Relaxed structures from a DFT study of an adatom of F on the S face on free-standing monolayer MoSSe (Janus 2H)

They can include metastable forms and reference structures, such as a clean host or a free molecule. Learned potentials proposed many of the starting structures, and made any amorphous part.

A slab (FMo36S36Se36, charge -1), relaxed in HSE06:
109
Lattice="19.289 0 0 -9.6445 16.7047 0 0 0 19" pbc="T T F"
Se 0 1.855 7.075
Se 3.21 1.858 7.071
Se 6.428 1.855 7.077
Se 9.644 1.855 7.08
Se 12.861 1.855 7.077
Se 16.079 1.858 7.071
Se -1.605 4.64 7.081
Se 1.605 4.64 7.082
Se 4.82 4.641 7.08
Se 8.036 4.641 7.08
Se 11.253 4.641 7.079
Se 14.469 4.641 7.079
Se -3.213 7.425 7.083
Se 0 7.425 7.085
Se 3.213 7.425 7.084
Se 6.427 7.426 7.08
Se 9.644 7.426 7.077
Se 12.862 7.426 7.079
Se -4.821 10.21 7.081
Se -1.607 10.208 7.085
Se 1.607 10.208 7.085
Se 4.821 10.21 7.082
Se 8.033 10.212 7.071
Se 11.256 10.212 7.071
Se -6.431 12.993 7.076
Se -3.216 12.991 7.081
Se 0 12.991 7.084
Se 3.216 12.991 7.082
Se 6.431 12.993 7.075
Se 9.644 13.001 7.064
Se -8.044 15.772 7.065
Se -4.823 15.772 7.071
Se -1.608 15.774 7.08
Se 1.608 15.774 7.08
Se 4.823 15.772 7.071
Se 8.044 15.773 7.065
Mo 9.645 11.148 8.741
Mo -6.44 16.699 8.742
Mo 6.44 16.699 8.742
Mo -1.606 2.782 8.759
Mo 1.606 2.782 8.759
Mo 4.819 2.782 8.756
Mo 8.036 2.783 8.759
Mo 11.253 2.784 8.759
Mo 14.47 2.782 8.756
Mo -3.213 5.568 8.763
Mo 0 5.568 8.765
Mo 3.213 5.568 8.763
Mo 6.428 5.569 8.761
Mo 9.644 5.57 8.759
Mo 12.861 5.569 8.761
Mo -4.822 8.354 8.763
Mo -1.607 8.353 8.766
Mo 1.607 8.353 8.767
Mo 4.822 8.354 8.763
Mo 8.037 8.356 8.756
Mo 11.252 8.356 8.756
Mo -6.431 11.139 8.759
Mo -3.215 11.136 8.765
Mo 0 11.136 8.767
Mo 3.215 11.136 8.765
Mo 6.431 11.139 8.759
Mo -4.825 13.92 8.759
Mo -1.608 13.919 8.763
Mo 1.608 13.92 8.763
Mo 4.825 13.921 8.759
Mo 8.047 13.926 8.757
Mo 11.242 13.926 8.757
Mo -3.218 16.703 8.756
Mo 0 16.703 8.761
Mo 3.218 16.703 8.756
Mo 9.644 16.694 8.757
S 0 1.845 10.273
S 3.209 1.843 10.27
S 16.08 1.843 10.27
S 6.425 1.853 10.272
S 9.645 1.855 10.275
S 12.864 1.854 10.272
S -1.607 4.635 10.277
S 1.607 4.635 10.278
S 4.821 4.636 10.276
S 8.037 4.641 10.275
S 11.253 4.641 10.275
S 14.468 4.636 10.276
S -3.216 7.424 10.28
S 0 7.423 10.282
S 3.216 7.424 10.28
S 6.432 7.428 10.276
S 9.645 7.43 10.272
S 12.857 7.428 10.276
S -4.826 10.211 10.278
S -1.608 10.209 10.282
S 1.608 10.209 10.282
S 4.826 10.211 10.278
S 8.046 10.221 10.27
S 11.244 10.221 10.27
S -6.439 12.998 10.273
S -3.219 12.994 10.278
S 0 12.994 10.28
S 3.219 12.995 10.278
S 6.439 12.998 10.273
S 9.644 13.014 10.283
S -8.054 15.766 10.282
S -4.836 15.778 10.27
S -1.612 15.777 10.276
S 1.612 15.777 10.276
S 4.837 15.778 10.27
S 8.055 15.766 10.283
F 9.639 14.84 11.936

A slab (FMo36S36Se36, charge -2, net moment 1 μB), relaxed in r2SCAN+rVV10:
109
Lattice="19.4219 0 0 -9.7109 16.8198 0 0 0 19" pbc="T T F"
Se 0.002 1.866 7.04
Se 3.234 1.869 7.036
Se 6.473 1.868 7.041
Se 9.713 1.868 7.043
Se 12.952 1.868 7.041
Se 16.192 1.869 7.037
Se -1.615 4.671 7.046
Se 1.618 4.671 7.047
Se 4.855 4.674 7.043
Se 8.093 4.674 7.043
Se 11.333 4.674 7.043
Se 14.571 4.673 7.044
Se -3.234 7.477 7.048
Se 0.002 7.476 7.05
Se 3.238 7.477 7.048
Se 6.474 7.478 7.043
Se 9.713 7.479 7.042
Se 12.952 7.478 7.044
Se -4.854 10.282 7.046
Se -1.617 10.28 7.05
Se 1.621 10.28 7.05
Se 4.858 10.282 7.047
Se 8.092 10.284 7.037
Se 11.334 10.284 7.036
Se -6.475 13.084 7.042
Se -3.238 13.082 7.046
Se 0.002 13.081 7.048
Se 3.241 13.082 7.046
Se 6.479 13.084 7.041
Se 9.713 13.091 7.031
Se -8.098 15.882 7.03
Se -4.856 15.882 7.035
Se -1.617 15.883 7.044
Se 1.622 15.884 7.044
Se 4.86 15.881 7.037
Se 8.102 15.882 7.029
Mo 9.713 -0.001 8.732
Mo 12.954 -0.001 8.728
Mo -1.614 2.8 8.731
Mo 1.619 2.799 8.729
Mo 4.853 2.802 8.727
Mo 8.093 2.803 8.73
Mo 11.333 2.803 8.728
Mo 14.572 2.801 8.728
Mo -3.234 5.606 8.733
Mo 0.001 5.606 8.736
Mo 3.239 5.606 8.734
Mo 6.474 5.608 8.73
Mo 9.713 5.609 8.73
Mo 12.952 5.608 8.732
Mo -4.854 8.413 8.735
Mo -1.616 8.411 8.738
Mo 1.62 8.411 8.736
Mo 4.859 8.412 8.735
Mo 8.093 8.416 8.728
Mo 11.331 8.416 8.726
Mo -6.476 11.216 8.731
Mo -3.236 11.215 8.734
Mo 0.002 11.214 8.738
Mo 3.239 11.215 8.737
Mo 6.479 11.218 8.73
Mo 9.714 11.228 8.716
Mo -4.858 14.019 8.731
Mo -1.619 14.016 8.734
Mo 1.623 14.017 8.733
Mo 4.862 14.017 8.732
Mo 8.105 14.024 8.731
Mo 11.32 14.024 8.73
Mo -6.484 16.813 8.715
Mo -3.24 16.818 8.726
Mo 6.489 16.813 8.714
Mo 9.713 16.808 8.73
S 3.232 1.857 10.247
S 6.471 1.866 10.246
S 9.714 1.87 10.249
S 12.953 1.868 10.247
S 16.193 1.856 10.246
S 8.093 4.674 10.249
S 11.332 4.671 10.249
S 9.714 7.482 10.247
S 8.102 10.292 10.247
S 11.324 10.289 10.248
S -6.483 13.089 10.25
S -4.866 15.888 10.247
S 4.873 15.888 10.246
S 0.003 1.858 10.251
S -1.617 4.668 10.254
S 1.62 4.666 10.253
S 4.858 4.669 10.251
S 14.571 4.669 10.251
S -3.236 7.474 10.255
S 0.003 7.475 10.257
S 3.239 7.476 10.255
S 6.479 7.477 10.251
S 12.946 7.48 10.251
S -4.857 10.284 10.254
S -1.619 10.281 10.257
S 1.622 10.279 10.257
S 4.863 10.283 10.253
S -3.24 13.084 10.253
S 0.003 13.085 10.255
S 3.243 13.086 10.254
S 6.486 13.088 10.251
S 9.714 13.104 10.262
S -8.109 15.875 10.261
S -1.622 15.888 10.25
S 1.625 15.886 10.251
S 8.113 15.876 10.263
F 9.71 14.957 11.971

A slab (FMo36S36Se36, charge -2, net moment 1 μB), relaxed in r2SCAN+rVV10:
109
Lattice="19.4219 0 0 -9.7109 16.8198 0 0 0 19" pbc="T T F"
Se 0 1.867 7.044
Se 3.232 1.869 7.042
Se 6.472 1.868 7.048
Se 12.95 1.868 7.048
Se 16.189 1.869 7.042
Se 14.568 4.673 7.05
Se 9.711 7.477 7.049
Se 8.089 10.28 7.041
Se 11.331 10.281 7.042
Se -6.475 13.082 7.044
Se 6.475 13.082 7.046
Se 9.71 13.087 7.033
Se -8.1 15.88 7.032
Se -4.858 15.881 7.042
Se 4.856 15.881 7.041
Se 8.098 15.881 7.033
Se 9.71 1.867 7.051
Se -1.617 4.671 7.052
Se 1.617 4.671 7.051
Se 4.853 4.672 7.051
Se 8.09 4.672 7.051
Se 11.33 4.672 7.052
Se -3.237 7.476 7.054
Se -0.001 7.475 7.055
Se 3.235 7.475 7.055
Se 6.472 7.476 7.051
Se 12.949 7.476 7.05
Se -4.855 10.28 7.052
Se -1.619 10.278 7.055
Se 1.617 10.277 7.056
Se 4.854 10.28 7.052
Se -3.238 13.081 7.051
Se 0 13.08 7.054
Se 3.237 13.08 7.052
Se -1.619 15.883 7.05
Se 1.619 15.882 7.05
Mo -1.617 2.798 8.734
Mo 1.616 2.799 8.736
Mo 4.852 2.8 8.734
Mo 8.091 2.802 8.736
Mo 11.33 2.801 8.739
Mo 14.57 2.802 8.735
Mo -3.238 5.604 8.741
Mo 0.001 5.605 8.742
Mo 3.235 5.604 8.739
Mo 6.472 5.607 8.74
Mo 9.71 5.607 8.739
Mo 12.949 5.607 8.738
Mo -1.619 8.409 8.742
Mo 1.618 8.409 8.744
Mo 4.856 8.411 8.742
Mo 8.092 8.414 8.734
Mo 11.33 8.414 8.735
Mo 14.564 8.41 8.741
Mo -3.237 11.214 8.741
Mo -0.001 11.212 8.744
Mo 3.237 11.213 8.74
Mo 6.477 11.213 8.736
Mo 9.709 11.225 8.72
Mo 12.944 11.216 8.734
Mo -4.86 14.015 8.735
Mo -1.621 14.015 8.739
Mo 1.62 14.016 8.741
Mo 4.858 14.018 8.735
Mo 8.104 14.022 8.731
Mo 11.319 14.022 8.732
Mo -6.488 16.812 8.717
Mo -3.241 16.818 8.734
Mo 0 16.817 8.739
Mo 3.241 16.817 8.733
Mo 6.483 16.813 8.719
Mo 9.711 16.808 8.732
S -0.001 1.857 10.254
S 3.229 1.854 10.251
S 6.47 1.866 10.254
S 9.709 1.868 10.257
S 12.953 1.864 10.254
S 16.192 1.856 10.252
S -1.618 4.665 10.258
S 1.619 4.667 10.259
S 4.852 4.668 10.258
S 8.091 4.67 10.258
S 11.331 4.672 10.257
S 14.566 4.669 10.258
S -3.238 7.475 10.261
S -0.002 7.474 10.263
S 3.238 7.472 10.261
S 6.478 7.479 10.259
S 9.71 7.481 10.255
S 12.945 7.477 10.258
S -4.861 10.283 10.258
S -1.621 10.277 10.263
S 1.62 10.279 10.263
S 4.858 10.282 10.259
S 8.1 10.288 10.253
S 11.322 10.291 10.252
S -6.484 13.086 10.253
S -3.241 13.084 10.259
S -0.002 13.084 10.261
S 3.241 13.082 10.259
S 6.484 13.087 10.252
S 9.71 13.104 10.264
S -8.112 15.874 10.264
S -4.871 15.886 10.25
S -1.623 15.884 10.257
S 1.624 15.886 10.258
S 4.867 15.887 10.252
S 8.11 15.873 10.263
F 9.717 14.946 11.968

A slab (FMo36S36Se36, charge +1), relaxed in HSE06:
109
Lattice="19.289 0 0 -9.6445 16.7047 0 0 0 19" pbc="T T F"
Se 0.013 1.866 7.202
Se 3.223 1.854 7.202
Se 6.436 1.854 7.191
Se 9.649 1.855 7.19
Se 12.863 1.854 7.2
Se 16.074 1.866 7.202
Se -1.601 4.638 7.199
Se 1.618 4.642 7.194
Se 4.83 4.636 7.191
Se 8.043 4.637 7.189
Se 11.256 4.637 7.19
Se 14.469 4.642 7.193
Se -3.209 7.421 7.19
Se 0.007 7.421 7.191
Se 3.222 7.42 7.19
Se 6.437 7.419 7.191
Se 9.649 7.419 7.191
Se 12.865 7.421 7.19
Se -4.816 10.205 7.191
Se -1.601 10.205 7.19
Se 1.614 10.204 7.19
Se 4.826 10.199 7.194
Se 8.043 10.203 7.202
Se 11.261 10.199 7.195
Se -6.423 12.989 7.201
Se -3.208 12.989 7.191
Se 0.005 12.989 7.19
Se 3.22 12.989 7.199
Se 6.428 12.976 7.202
Se 9.66 12.976 7.202
Se -8.015 15.772 7.202
Se -4.81 15.774 7.195
Se -1.602 15.774 7.19
Se 1.607 15.774 7.193
Se 4.814 15.772 7.202
Se 8.044 15.773 7.263
Mo 0.062 0.028 8.901
Mo 6.439 -0.001 8.876
Mo 9.647 -0.001 8.875
Mo 16.025 0.028 8.901
Mo -1.601 2.782 8.888
Mo 1.617 2.793 8.885
Mo 4.833 2.783 8.878
Mo 8.043 2.782 8.873
Mo 11.253 2.783 8.877
Mo 14.47 2.793 8.884
Mo -3.212 5.568 8.877
Mo 0.01 5.568 8.878
Mo 3.225 5.567 8.876
Mo 6.437 5.564 8.874
Mo 9.65 5.564 8.873
Mo 12.862 5.567 8.875
Mo -4.816 8.349 8.874
Mo -1.601 8.349 8.873
Mo 1.614 8.349 8.874
Mo 4.829 8.345 8.876
Mo 8.043 8.344 8.878
Mo 11.258 8.344 8.876
Mo -6.422 11.128 8.879
Mo -3.209 11.133 8.874
Mo 0.006 11.133 8.873
Mo 3.22 11.128 8.878
Mo 6.427 11.124 8.885
Mo 9.66 11.124 8.886
Mo -8.03 13.916 8.889
Mo -4.811 13.918 8.879
Mo -1.601 13.918 8.874
Mo 1.609 13.918 8.877
Mo 4.827 13.917 8.888
Mo 8.044 13.853 8.901
Mo -6.411 16.697 8.886
Mo 3.208 16.698 8.884
S 8.045 15.772 10.228
S 0.021 1.886 10.412
S 3.232 1.859 10.398
S 6.44 1.855 10.393
S 9.647 1.855 10.392
S 12.854 1.859 10.396
S 16.066 1.886 10.412
S -1.601 4.646 10.395
S 4.833 4.639 10.393
S 8.043 4.637 10.39
S 11.254 4.639 10.392
S 1.62 4.65 10.397
S 14.466 4.65 10.396
S -3.209 7.424 10.392
S 0.006 7.424 10.392
S 3.221 7.421 10.392
S 6.436 7.416 10.393
S 9.651 7.416 10.393
S 12.865 7.42 10.391
S -4.813 10.203 10.392
S -1.601 10.205 10.389
S 1.611 10.203 10.392
S 4.82 10.192 10.397
S 8.043 10.192 10.398
S 11.267 10.192 10.397
S -6.415 12.984 10.396
S -3.205 12.988 10.392
S 0.003 12.988 10.392
S 3.213 12.984 10.395
S 6.414 12.96 10.412
S 9.673 12.959 10.413
S -7.994 15.769 10.413
S -4.8 15.772 10.398
S -1.601 15.774 10.391
S 1.598 15.772 10.396
S 4.792 15.769 10.412
F 8.05 15.769 11.811

A slab (FMo36S36Se36, net moment 1 μB), relaxed in HSE06:
109
Lattice="19.289 0 0 -9.6445 16.7047 0 0 0 19" pbc="T T F"
Se 0 1.865 7.083
Se 3.214 1.867 7.08
Se 6.429 1.863 7.08
Se 9.645 1.863 7.079
Se 12.86 1.863 7.08
Se 16.075 1.867 7.08
Se 4.822 4.65 7.078
Se 8.037 4.648 7.077
Se 11.252 4.648 7.077
Se 14.468 4.65 7.078
Se -1.607 4.651 7.079
Se 1.607 4.651 7.079
Se -3.215 7.436 7.081
Se 0 7.437 7.081
Se 3.215 7.436 7.081
Se 6.428 7.433 7.08
Se 9.645 7.433 7.08
Se 12.861 7.433 7.08
Se -4.825 10.221 7.089
Se -1.608 10.221 7.085
Se 1.609 10.221 7.085
Se 4.825 10.221 7.089
Se 8.037 10.218 7.088
Se 11.252 10.218 7.088
Se -6.435 13.003 7.101
Se -3.218 13.003 7.09
Se 0 13.002 7.086
Se 3.218 13.003 7.09
Se 6.436 13.003 7.101
Se 9.645 13.009 7.103
Se -8.038 15.784 7.093
Se -4.824 15.783 7.088
Se -1.608 15.784 7.084
Se 1.608 15.784 7.084
Se 4.824 15.782 7.088
Se 8.039 15.784 7.093
Mo 0 0.016 8.771
Mo 3.217 0.017 8.768
Mo 6.43 0.009 8.766
Mo 9.645 0.009 8.764
Mo 12.859 0.009 8.766
Mo 16.072 0.017 8.768
Mo -1.608 2.797 8.763
Mo 1.608 2.797 8.763
Mo 4.823 2.795 8.761
Mo 8.037 2.792 8.761
Mo 11.252 2.792 8.76
Mo 14.467 2.795 8.761
Mo -3.215 5.578 8.761
Mo 0 5.579 8.762
Mo 3.215 5.578 8.761
Mo 6.429 5.576 8.76
Mo 9.645 5.575 8.76
Mo 12.86 5.576 8.76
Mo -4.822 8.36 8.765
Mo -1.607 8.363 8.765
Mo 1.608 8.363 8.765
Mo 4.822 8.36 8.765
Mo 8.035 8.354 8.764
Mo 11.254 8.354 8.764
Mo -6.43 11.143 8.777
Mo -3.215 11.146 8.77
Mo 0 11.146 8.768
Mo 3.215 11.146 8.77
Mo 6.431 11.143 8.777
Mo 9.645 11.138 8.767
Mo -8.041 13.939 8.793
Mo -4.822 13.93 8.776
Mo -1.607 13.93 8.768
Mo 1.608 13.93 8.769
Mo 4.823 13.93 8.776
Mo 8.041 13.939 8.793
S 0 1.874 10.283
S 3.217 1.874 10.28
S 6.43 1.868 10.278
S 9.645 1.867 10.277
S 12.859 1.868 10.278
S 16.072 1.874 10.28
S 8.037 4.648 10.276
S 11.252 4.648 10.276
S 14.467 4.65 10.277
S -1.607 4.653 10.278
S 1.608 4.653 10.278
S 4.823 4.65 10.277
S -3.214 7.432 10.28
S 0 7.434 10.28
S 3.214 7.432 10.28
S 6.428 7.427 10.28
S 9.645 7.426 10.278
S 12.861 7.427 10.28
S -4.819 10.213 10.286
S -1.606 10.216 10.284
S 1.607 10.216 10.284
S 4.82 10.213 10.287
S 8.033 10.203 10.288
S 11.257 10.203 10.287
S -6.421 12.997 10.296
S -3.212 13.002 10.287
S 0 13.002 10.284
S 3.212 13.002 10.287
S 6.421 12.997 10.296
S 9.645 13.042 10.288
S -8.029 15.809 10.29
S -4.821 15.792 10.286
S -1.607 15.788 10.282
S 1.607 15.788 10.282
S 4.821 15.792 10.286
S 8.03 15.809 10.29
F 9.644 13.729 11.923

A slab (FMo36S36Se36, net moment 1 μB), relaxed in HSE06:
109
Lattice="19.289 0 0 -9.6445 16.7047 0 0 0 19" pbc="T T F"
Se -0.008 1.854 7.099
Se 3.205 1.859 7.085
Se 6.421 1.86 7.077
Se 9.637 1.86 7.074
Se 12.853 1.859 7.077
Se 16.069 1.859 7.086
Se -1.611 4.639 7.086
Se 1.601 4.64 7.087
Se 4.814 4.644 7.081
Se 8.029 4.645 7.076
Se 11.245 4.645 7.074
Se 14.462 4.645 7.077
Se -3.218 7.426 7.078
Se -0.004 7.425 7.082
Se 3.21 7.427 7.083
Se 6.423 7.429 7.081
Se 9.637 7.429 7.077
Se 12.854 7.428 7.075
Se -4.826 10.211 7.076
Se -1.611 10.21 7.078
Se 1.604 10.211 7.082
Se 4.819 10.214 7.087
Se 8.029 10.215 7.085
Se 11.247 10.212 7.077
Se -6.436 12.996 7.08
Se -3.219 12.994 7.076
Se -0.003 12.994 7.078
Se 3.214 12.996 7.086
Se 6.427 13 7.098
Se 9.638 12.998 7.091
Se -8.045 15.779 7.091
Se -4.828 15.779 7.078
Se -1.613 15.779 7.075
Se 1.601 15.778 7.077
Se 4.817 15.78 7.086
Se 8.037 15.776 7.1
Mo 3.216 0.001 8.766
Mo 6.425 0.003 8.758
Mo 9.637 0.003 8.757
Mo 12.846 0.005 8.762
Mo 16.062 0.007 8.766
Mo 1.602 2.787 8.773
Mo 4.816 2.787 8.763
Mo 8.03 2.788 8.757
Mo 11.243 2.789 8.757
Mo 14.455 2.793 8.762
Mo 17.673 2.788 8.775
Mo -0.006 5.572 8.767
Mo 3.209 5.571 8.766
Mo 6.424 5.572 8.761
Mo 9.638 5.572 8.757
Mo 12.852 5.573 8.757
Mo 16.067 5.572 8.763
Mo -1.613 8.355 8.762
Mo 1.602 8.355 8.765
Mo 4.817 8.355 8.766
Mo 8.031 8.356 8.763
Mo 11.247 8.354 8.758
Mo 14.462 8.355 8.758
Mo -3.219 11.139 8.759
Mo -0.005 11.139 8.762
Mo 3.209 11.139 8.767
Mo 6.424 11.14 8.773
Mo 9.644 11.134 8.765
Mo 12.856 11.138 8.76
Mo -8.037 13.92 8.769
Mo -4.825 13.922 8.76
Mo -1.612 13.923 8.758
Mo 1.601 13.924 8.762
Mo 4.814 13.926 8.775
Mo 8.041 13.922 8.79
Mo 9.645 16.7 8.79
S -0.006 1.869 10.294
S 3.215 1.858 10.284
S 6.426 1.858 10.275
S 9.637 1.86 10.273
S 12.847 1.863 10.275
S 16.057 1.871 10.285
S -1.616 4.649 10.284
S 1.603 4.646 10.284
S 4.819 4.643 10.279
S 8.032 4.643 10.274
S 11.245 4.644 10.273
S 14.456 4.648 10.277
S -3.222 7.429 10.277
S -0.007 7.429 10.281
S 3.209 7.427 10.281
S 6.425 7.426 10.279
S 9.64 7.426 10.275
S 12.854 7.427 10.274
S -4.825 10.21 10.275
S -1.613 10.212 10.277
S 1.6 10.211 10.281
S 4.815 10.209 10.284
S 8.035 10.208 10.283
S 11.253 10.206 10.277
S -6.427 12.991 10.28
S -3.218 12.994 10.275
S -0.007 12.996 10.277
S 3.203 12.995 10.284
S 6.415 12.991 10.294
S 9.655 12.977 10.288
S -8.019 15.775 10.288
S -4.82 15.777 10.278
S -1.613 15.78 10.274
S 1.595 15.781 10.277
S 4.8 15.783 10.285
S 8.066 15.76 10.283
F 8.64 15.428 11.926

A slab (FMo36S36Se36, charge -1), relaxed in HSE06:
109
Lattice="19.289 0 0 -9.6445 16.7047 0 0 0 19" pbc="T T F"
Se -0.008 1.86 7.076
Se 3.202 1.863 7.071
Se 6.419 1.86 7.078
Se 9.636 1.859 7.08
Se 12.853 1.86 7.077
Se 16.071 1.862 7.071
Se -1.614 4.645 7.082
Se 1.597 4.645 7.082
Se 4.811 4.646 7.08
Se 8.027 4.646 7.08
Se 11.245 4.646 7.079
Se 14.461 4.646 7.08
Se -3.222 7.43 7.084
Se -0.009 7.43 7.085
Se 3.205 7.43 7.084
Se 6.419 7.431 7.08
Se 9.636 7.431 7.078
Se 12.853 7.431 7.08
Se -4.83 10.215 7.082
Se -1.615 10.213 7.085
Se 1.598 10.213 7.085
Se 4.813 10.215 7.082
Se 8.024 10.217 7.072
Se 11.247 10.217 7.071
Se -6.439 12.998 7.076
Se -3.225 12.996 7.082
Se -0.009 12.996 7.084
Se 3.208 12.996 7.082
Se 6.422 12.998 7.077
Se 9.636 13.006 7.065
Se -8.053 15.777 7.065
Se -4.832 15.777 7.071
Se -1.616 15.779 7.08
Se 1.599 15.779 7.08
Se 4.815 15.776 7.071
Se 8.036 15.777 7.065
Mo 3.196 -0.001 8.742
Mo 16.076 -0.001 8.742
Mo 9.636 11.153 8.742
Mo 6.418 0.003 8.756
Mo 9.636 0.003 8.761
Mo 12.854 0.003 8.756
Mo 1.597 2.787 8.759
Mo 4.811 2.787 8.757
Mo 8.027 2.788 8.759
Mo 11.244 2.788 8.759
Mo 14.461 2.787 8.756
Mo 17.675 2.787 8.759
Mo -0.009 5.573 8.765
Mo 3.205 5.573 8.764
Mo 6.419 5.574 8.761
Mo 9.636 5.574 8.759
Mo 12.852 5.574 8.761
Mo 16.067 5.573 8.763
Mo -1.616 8.358 8.767
Mo 1.598 8.358 8.767
Mo 4.813 8.359 8.764
Mo 8.028 8.361 8.757
Mo 11.243 8.361 8.757
Mo 14.459 8.359 8.763
Mo -3.223 11.141 8.765
Mo -0.009 11.141 8.767
Mo 3.206 11.141 8.765
Mo 6.422 11.144 8.76
Mo 12.849 11.144 8.759
Mo -4.834 13.925 8.759
Mo -1.617 13.924 8.763
Mo 1.6 13.924 8.763
Mo 4.817 13.925 8.759
Mo 8.038 13.931 8.758
Mo 11.234 13.931 8.758
Mo 9.636 16.699 8.758
S 3.2 1.848 10.27
S 16.072 1.848 10.27
S -0.008 1.851 10.274
S 6.417 1.858 10.272
S 9.636 1.86 10.275
S 12.855 1.858 10.272
S -1.615 4.64 10.278
S 1.598 4.64 10.278
S 4.812 4.641 10.276
S 8.028 4.645 10.275
S 11.244 4.645 10.275
S 14.46 4.641 10.276
S -3.224 7.429 10.28
S -0.009 7.428 10.282
S 3.207 7.429 10.28
S 6.424 7.433 10.276
S 9.636 7.434 10.272
S 12.848 7.433 10.276
S -4.835 10.216 10.278
S -1.617 10.214 10.282
S 1.6 10.214 10.283
S 4.817 10.216 10.278
S 8.037 10.225 10.271
S 11.235 10.225 10.27
S -6.447 13.003 10.274
S -3.228 12.999 10.278
S -0.009 12.999 10.28
S 3.211 12.999 10.278
S 6.43 13.003 10.274
S 9.636 13.018 10.284
S -8.064 15.771 10.284
S -4.846 15.783 10.27
S -1.62 15.782 10.276
S 1.603 15.782 10.276
S 4.828 15.783 10.27
S 8.046 15.772 10.283
F 9.645 14.853 11.935

A slab (FMo36S36Se36, charge +1), relaxed in rev-vdW-DF2:
109
Lattice="19.416 0 0 -9.708 16.8147 0 0 0 19" pbc="T T F"
Se 6.473 1.87 7.146
Se 9.707 1.87 7.147
Se 4.856 4.671 7.147
Se 8.09 4.671 7.145
Se 11.324 4.671 7.147
Se -3.237 7.473 7.149
Se 0.001 7.473 7.149
Se 3.237 7.473 7.148
Se 6.474 7.472 7.148
Se 9.707 7.472 7.148
Se 12.943 7.473 7.149
Se -4.855 10.275 7.15
Se -1.618 10.275 7.148
Se 1.618 10.275 7.149
Se -3.236 13.078 7.149
Se 0 13.078 7.149
Se -1.618 15.882 7.147
Se 0.006 1.881 7.159
Se 3.238 1.869 7.157
Se 12.942 1.869 7.158
Se 16.174 1.881 7.16
Se -1.618 4.672 7.157
Se 1.622 4.675 7.152
Se 14.558 4.675 7.152
Se 4.853 10.27 7.153
Se 8.09 10.274 7.159
Se 11.328 10.271 7.153
Se -6.471 13.077 7.158
Se 3.235 13.077 7.157
Se 6.464 13.067 7.16
Se 9.716 13.066 7.161
Se -8.077 15.879 7.159
Se -4.849 15.881 7.152
Se 1.613 15.881 7.152
Se 4.84 15.879 7.16
Se 8.09 15.881 7.211
Mo 0.053 0.03 8.883
Mo 6.476 0.003 8.856
Mo 9.705 0.003 8.857
Mo 16.127 0.031 8.883
Mo -1.618 2.804 8.871
Mo 1.622 2.814 8.867
Mo 4.859 2.805 8.858
Mo 8.09 2.804 8.854
Mo 11.321 2.805 8.859
Mo 14.558 2.814 8.867
Mo -3.239 5.607 8.86
Mo 0.004 5.607 8.86
Mo 3.241 5.606 8.857
Mo 6.474 5.604 8.855
Mo 9.707 5.604 8.855
Mo 12.939 5.606 8.858
Mo -4.855 8.407 8.857
Mo -1.618 8.407 8.856
Mo 1.619 8.407 8.856
Mo 4.855 8.403 8.857
Mo 8.09 8.402 8.86
Mo 11.325 8.403 8.858
Mo -6.471 11.206 8.861
Mo -3.236 11.21 8.856
Mo 0 11.21 8.856
Mo 3.236 11.205 8.86
Mo 6.464 11.201 8.868
Mo 9.716 11.201 8.869
Mo -8.089 14.012 8.871
Mo -4.85 14.014 8.86
Mo -1.618 14.013 8.856
Mo 1.614 14.014 8.86
Mo 4.853 14.011 8.871
Mo 8.09 13.952 8.883
Mo -6.46 16.813 8.867
Mo 3.224 16.812 8.867
S 8.09 15.881 10.222
S 0.014 1.901 10.412
S 3.248 1.875 10.397
S 6.476 1.871 10.391
S 9.703 1.871 10.392
S 12.932 1.875 10.398
S 16.166 1.901 10.412
S -1.618 4.68 10.396
S 1.626 4.684 10.396
S 4.859 4.673 10.392
S 8.09 4.67 10.39
S 11.321 4.673 10.392
S 14.555 4.684 10.397
S -3.236 7.476 10.392
S 0.001 7.476 10.392
S 3.237 7.472 10.391
S 6.472 7.468 10.393
S 9.708 7.468 10.393
S 12.943 7.473 10.392
S -4.851 10.274 10.393
S -1.618 10.276 10.39
S 1.616 10.273 10.392
S 4.846 10.263 10.397
S 8.09 10.263 10.399
S 11.334 10.263 10.398
S -6.464 13.074 10.397
S -3.233 13.077 10.392
S -0.003 13.077 10.392
S 3.228 13.073 10.396
S 6.451 13.05 10.413
S 9.729 13.05 10.413
S -8.055 15.877 10.412
S -4.839 15.881 10.396
S -1.618 15.882 10.391
S 1.603 15.88 10.396
S 4.819 15.876 10.412
F 8.092 15.88 11.855
